Relaxed structures: Si0.875Sn0.125/Si0.375Ge0.625 on Si0.875Sn0.125(001)

Each layer is strained to the substrate's lattice, and an alloy is one quasirandom cell.

A superlattice of the two layers (Ge28Si63Sn5), relaxed in r2SCAN:
96
Lattice="7.8758 0 0 0 7.8758 0 0 0 33.353" pbc="T T T"
Si 3.964 3.96 0.717
Si 7.854 3.971 0.692
Si 7.87 7.828 0.727
Si 3.949 7.84 0.75
Si 1.955 3.962 1.989
Si 5.926 3.961 2.083
Si 1.956 7.837 2.058
Si 5.926 7.837 2.092
Si 1.858 1.993 3.27
Si 6.024 1.963 3.375
Si 1.979 5.863 3.418
Si 5.902 5.897 3.488
Si 0.06 1.986 4.763
Sn 3.888 1.984 4.78
Si 0.033 5.877 4.773
Si 3.909 5.867 4.837
Si 0.144 7.86 6.055
Si 0.035 3.945 6.163
Si 3.785 7.764 6.207
Si 3.92 4.019 6.315
Sn 5.946 0.066 7.516
Si 5.957 3.886 7.524
Si 1.933 3.971 7.629
Si 1.916 7.833 7.619
Si 1.856 1.968 8.909
Si 6.036 2.098 9.007
Si 1.939 5.902 9.054
Sn 5.909 5.803 9.172
Si 0.037 2.003 10.423
Sn 3.917 1.996 10.427
Si 0.14 5.897 10.544
Si 3.78 5.892 10.563
Si 0.027 0.01 11.797
Si 0.059 3.947 11.845
Si 3.908 7.796 11.931
Si 3.881 4.029 11.981
Si 1.924 -0.001 13.233
Si 5.948 3.979 13.183
Si 5.947 7.846 13.173
Si 1.925 3.95 13.3
Si 1.848 1.956 14.549
Si 6.02 1.971 14.462
Si 1.936 5.931 14.632
Si 5.939 5.916 14.583
Si 3.954 5.925 15.938
Sn 3.955 1.961 15.958
Si 7.852 1.963 15.955
Si 7.857 5.923 15.977
Si 7.862 3.949 17.29
Si 7.836 7.874 17.329
Si 3.945 4.068 17.373
Si 3.972 7.754 17.414
Ge 5.922 3.949 18.722
Ge 1.948 3.997 18.702
Ge 1.949 7.825 18.723
Si 5.921 7.87 18.737
Si 5.904 1.95 20.072
Ge 1.97 1.982 20.092
Si 1.962 5.902 20.164
Ge 5.916 5.934 20.163
Ge 3.97 1.973 21.489
Ge 7.842 1.973 21.497
Si 3.913 5.904 21.505
Ge 0.031 5.904 21.575
Ge 3.963 3.961 22.924
Ge 3.93 7.855 22.902
Ge 0.008 0.02 22.963
Ge 7.851 3.919 22.984
Ge 1.988 0.034 24.382
Ge 1.987 3.905 24.381
Si 5.89 3.94 24.354
Ge 5.889 7.872 24.353
Si 2.004 1.967 25.792
Ge 5.872 1.997 25.762
Ge 1.997 5.909 25.794
Ge 5.878 5.877 25.763
Ge 0.026 1.97 27.169
Si 3.917 1.97 27.166
Si 3.95 5.903 27.189
Ge 7.863 5.903 27.193
Si 3.963 0.007 28.508
Si 3.934 3.928 28.503
Si 7.853 0.001 28.563
Si 0.007 3.934 28.559
Si 5.892 0.03 29.89
Ge 5.892 3.899 29.902
Ge 1.988 3.961 29.92
Ge 1.987 7.846 29.903
Si 5.902 1.932 31.29
Ge 1.976 1.959 31.326
Si 2.013 5.908 31.324
Ge 5.863 5.936 31.272
Ge 0.01 5.912 32.647
Ge 3.979 1.951 32.727
Ge 7.837 1.951 32.72
Si 3.932 5.911 32.714
